Relaxed structures: Fd-3m La2Zr2O7(110) on Fd-3m La2Hf2O7(110)

1 cell of La2Zr2O7(110) on 1 of La2Hf2O7(110), with [1-10] along [1-10]; the film is strained by −0.4% and −0.4% in the plane and +0.5% along its normal. The learned potential PET-MAD placed the film on the substrate, for up to three pairs of terminations. DFT then relaxed up to 6 Å on each side of the interface, with the rest of the substrate held and the rest of the film rigid, and the same atoms of each slab alone.

The interface (20 Hf, 40 La, 140 O and 20 Zr atoms), relaxed in r2SCAN+rVV10:
220
Lattice="7.5917 0 0 0 10.7363 0 0 0 51.84" pbc="T T F"
O 1.687 8.109 6.695
O 5.905 8.106 6.7
La 3.79 9.571 6.905
Hf 7.59 9.229 7.038
O 1.476 0.012 7.256
O 6.118 0.011 7.254
O 3.797 0.723 8.533
La 1.924 6.697 8.666
La 5.668 6.697 8.665
O 3.793 8.301 8.722
O 0 2.124 8.786
O 3.796 5.185 8.776
O 0.001 5.505 8.803
Hf 1.805 1.203 8.856
Hf 5.788 1.2 8.856
O 0.002 8.545 8.85
O 2.256 2.701 10.221
O 5.335 2.703 10.218
O 1.581 10.7 10.358
O 6.01 10.699 10.36
La 7.59 4.045 10.521
Hf 3.795 4.097 10.547
Hf 0 9.323 10.748
La 3.795 9.255 10.762
O 2.236 5.364 11.044
O 5.355 5.362 11.046
O 1.579 8.074 11.034
O 6.014 8.072 11.032
O 3.796 0 12.568
La 1.898 1.342 12.568
La 5.694 1.342 12.568
O 0 2.684 12.568
O 3.796 3.165 12.568
O 0 5.849 12.568
Hf 1.898 6.71 12.568
Hf 5.694 6.71 12.568
O 3.796 7.572 12.568
O 0 10.256 12.568
O 2.238 5.368 14.126
O 5.354 5.368 14.126
O 1.558 8.052 14.126
O 6.034 8.052 14.126
La 0 4.026 14.465
Hf 3.796 4.026 14.465
Hf 0 9.394 14.465
La 3.796 9.394 14.465
O 1.558 0 14.805
O 6.034 0 14.805
O 2.238 2.684 14.805
O 5.354 2.684 14.805
O 3.796 0.481 16.363
Hf 1.898 1.342 16.363
Hf 5.694 1.342 16.363
O 0 2.203 16.363
O 3.796 4.887 16.363
O 0 5.368 16.363
La 1.898 6.71 16.363
La 5.694 6.71 16.363
O 3.796 8.052 16.363
O 0 8.533 16.363
O 1.558 0 17.921
O 6.034 0 17.921
O 2.238 2.684 17.921
O 5.354 2.684 17.921
La 0 4.026 18.261
Hf 3.796 4.026 18.261
Hf 0 9.394 18.261
La 3.796 9.394 18.261
O 2.238 5.368 18.601
O 5.354 5.368 18.601
O 1.558 8.052 18.601
O 6.034 8.052 18.601
La 1.895 1.34 20.154
La 5.69 1.345 20.154
O 7.591 2.68 20.158
O 3.798 3.16 20.158
O 0 5.848 20.16
Hf 1.9 6.707 20.158
Hf 5.696 6.709 20.157
O 3.796 7.575 20.159
O 0.001 10.258 20.157
O 3.795 10.733 20.158
O 2.234 5.365 21.712
O 5.357 5.366 21.712
O 6.032 8.049 21.718
O 1.56 8.052 21.716
Hf 3.796 4.024 22.052
La 7.591 4.027 22.055
La 3.793 9.392 22.055
Hf 7.59 9.391 22.054
O 2.239 2.685 22.398
O 5.352 2.686 22.4
O 1.56 10.732 22.393
O 6.029 10.733 22.391
Hf 1.897 1.338 23.948
Hf 5.698 1.335 23.949
O 7.591 2.201 23.941
O 3.798 4.904 23.942
La 5.691 6.708 23.949
O 3.795 0.484 23.957
O 7.59 5.363 23.953
La 1.893 6.712 23.953
O 3.794 8.051 23.955
O 0.001 8.533 23.951
O 2.217 2.673 25.519
O 5.372 2.674 25.517
O 1.561 10.735 25.51
O 6.031 10.734 25.509
Zr 3.795 4.015 25.844
Hf 7.591 9.399 25.847
La 7.589 4.02 25.854
La 3.792 9.396 25.854
O 2.225 5.368 26.176
O 5.364 5.366 26.181
O 1.557 8.06 26.19
O 6.036 8.058 26.187
O 0 10.261 27.746
La 1.895 1.337 27.752
La 5.692 1.34 27.754
O 7.59 2.679 27.759
O 3.794 3.142 27.753
O 0 5.819 27.762
Zr 1.899 6.706 27.757
Zr 5.697 6.71 27.756
O 3.796 7.592 27.752
O 3.795 10.728 27.755
O 2.227 5.367 29.336
O 5.365 5.366 29.334
O 1.572 8.046 29.34
O 6.017 8.042 29.345
La 0 4.024 29.663
Zr 3.797 4.019 29.663
Zr -0.001 9.389 29.661
La 3.796 9.392 29.666
O 2.221 2.679 29.992
O 5.368 2.68 29.994
O 1.572 10.733 29.993
O 6.017 10.734 29.988
O 3.796 0.467 31.575
Zr 1.898 1.338 31.57
Zr 5.694 1.335 31.571
O -0.001 2.207 31.567
O 3.795 4.885 31.57
O 0 5.357 31.57
La 1.897 6.707 31.571
La 5.693 6.705 31.572
O 3.796 8.055 31.572
O 0.001 8.528 31.571
O 2.218 2.676 33.163
O 5.374 2.679 33.159
O 1.578 10.734 33.162
O 6.015 10.734 33.161
La 0 4.021 33.486
Zr 3.795 4.021 33.486
Zr 0.002 9.39 33.487
La 3.796 9.39 33.488
O 2.216 5.368 33.809
O 5.373 5.365 33.812
O 1.577 8.045 33.813
O 6.019 8.042 33.812
La 1.897 1.337 35.403
La 5.693 1.339 35.402
O 0.001 2.687 35.403
O 3.797 3.16 35.403
O 0 5.835 35.406
Zr 1.898 6.703 35.402
Zr 5.694 6.706 35.402
O 3.795 7.575 35.398
O 7.591 10.253 35.401
O 3.795 10.725 35.402
O 2.219 5.365 36.993
O 5.373 5.366 36.993
O 1.578 8.047 36.991
O 6.014 8.045 36.994
La 0 4.021 37.319
Zr 3.798 4.022 37.318
La 3.796 9.389 37.317
Zr 7.591 9.389 37.317
O 6.012 0 37.64
O 2.223 2.674 37.644
O 5.373 2.677 37.644
O 1.577 10.734 37.643
O 3.796 0.467 39.238
Zr 1.898 1.338 39.233
Zr 5.694 1.335 39.234
O -0.001 2.207 39.23
O 3.795 4.885 39.233
O 0 5.357 39.233
La 1.897 6.707 39.234
La 5.693 6.705 39.234
O 3.796 8.055 39.234
O 0.001 8.528 39.234
O 2.201 2.693 40.802
O 5.389 2.695 40.798
O 1.568 10.727 40.774
O 6.023 10.73 40.777
La 7.59 3.89 41.046
Zr 3.795 3.947 41.066
La 3.794 9.4 41.281
Zr 0.001 9.461 41.272
O 2.201 5.33 41.444
O 5.388 5.329 41.445
O 1.558 8.06 41.573
O 6.034 8.058 41.571
O 3.794 0.139 42.997
O 3.799 3.148 42.98
Zr 1.995 6.566 42.97
Zr 5.597 6.568 42.968
La 1.874 1.331 43.14
La 5.718 1.33 43.135
O 7.59 2.935 43.096
O 3.796 7.512 43.053
O 7.59 10.549 43.052
O 0.002 6.081 43.292
O 2.314 5.369 44.583
O 5.281 5.367 44.582
Zr 3.796 3.834 44.815
La 7.588 4.204 44.92
O 2.097 2.718 45.141
O 5.498 2.717 45.145

The strained slab of Fd-3m La2Zr2O7(110) alone (20 La, 70 O and 20 Zr atoms), relaxed in r2SCAN+rVV10:
110
Lattice="7.5917 0 0 0 10.7363 0 0 0 33.6" pbc="T T F"
O 2.086 2.73 7.064
O 5.507 2.732 7.065
La 7.589 4.184 7.282
Zr 3.795 3.828 7.382
O 2.312 5.371 7.614
O 5.281 5.372 7.614
O 0 6.092 8.892
La 1.874 1.321 9.068
La 5.718 1.321 9.069
O -0.001 2.896 9.112
O 3.796 7.52 9.136
O 0 10.523 9.14
O 3.796 0.115 9.172
O 3.796 3.144 9.214
Zr 1.994 6.576 9.223
Zr 5.598 6.576 9.224
O 1.563 8.055 10.638
O 6.029 8.055 10.639
O 2.193 5.325 10.745
O 5.399 5.324 10.745
La 3.796 9.404 10.927
Zr 0 9.453 10.929
La 0 3.904 11.148
Zr 3.796 3.949 11.132
O 2.208 2.692 11.399
O 5.384 2.691 11.399
O 1.573 10.732 11.411
O 6.018 10.732 11.41
O 3.796 0.467 12.972
Zr 1.898 1.338 12.968
Zr 5.694 1.335 12.968
O -0.001 2.207 12.964
O 3.795 4.885 12.967
O 0 5.357 12.968
La 1.897 6.707 12.968
La 5.693 6.705 12.969
O 3.796 8.055 12.969
O 0.001 8.528 12.969
O 2.218 2.676 14.56
O 5.374 2.679 14.557
O 1.578 10.734 14.559
O 6.015 10.734 14.559
La 0 4.021 14.883
Zr 3.795 4.021 14.883
Zr 0.002 9.39 14.884
La 3.796 9.39 14.885
O 2.216 5.368 15.206
O 5.373 5.365 15.209
O 1.577 8.045 15.21
O 6.019 8.042 15.209
La 1.897 1.337 16.8
La 5.693 1.339 16.8
O 0.001 2.687 16.8
O 3.797 3.16 16.8
O 0 5.835 16.803
Zr 1.898 6.703 16.8
Zr 5.694 6.706 16.799
O 3.795 7.575 16.796
O 7.591 10.253 16.799
O 3.795 10.725 16.799
O 2.219 5.365 18.39
O 5.373 5.366 18.391
O 1.578 8.047 18.388
O 6.014 8.045 18.392
La 0 4.021 18.717
Zr 3.798 4.022 18.716
La 3.796 9.389 18.715
Zr 7.591 9.389 18.715
O 6.012 0 19.038
O 2.223 2.674 19.041
O 5.373 2.677 19.042
O 1.577 10.734 19.041
O 3.796 0.467 20.635
Zr 1.898 1.338 20.631
Zr 5.694 1.335 20.631
O -0.001 2.207 20.627
O 3.795 4.885 20.63
O 0 5.357 20.631
La 1.897 6.707 20.631
La 5.693 6.705 20.632
O 3.796 8.055 20.632
O 0.001 8.528 20.631
O 2.201 2.693 22.2
O 5.389 2.695 22.196
O 1.568 10.727 22.171
O 6.023 10.73 22.174
La 7.59 3.89 22.443
Zr 3.795 3.947 22.464
La 3.794 9.4 22.678
Zr 0.001 9.461 22.67
O 2.201 5.33 22.841
O 5.388 5.329 22.842
O 1.558 8.06 22.97
O 6.034 8.058 22.969
O 3.794 0.139 24.395
O 3.799 3.148 24.377
Zr 1.995 6.566 24.367
Zr 5.597 6.568 24.365
O 7.59 10.549 24.45
La 1.874 1.331 24.538
La 5.718 1.33 24.532
O 7.59 2.935 24.494
O 3.796 7.512 24.451
O 0.002 6.081 24.689
O 2.314 5.369 25.98
O 5.281 5.367 25.98
Zr 3.796 3.834 26.212
La 7.588 4.204 26.318
O 2.097 2.718 26.538
O 5.498 2.717 26.543
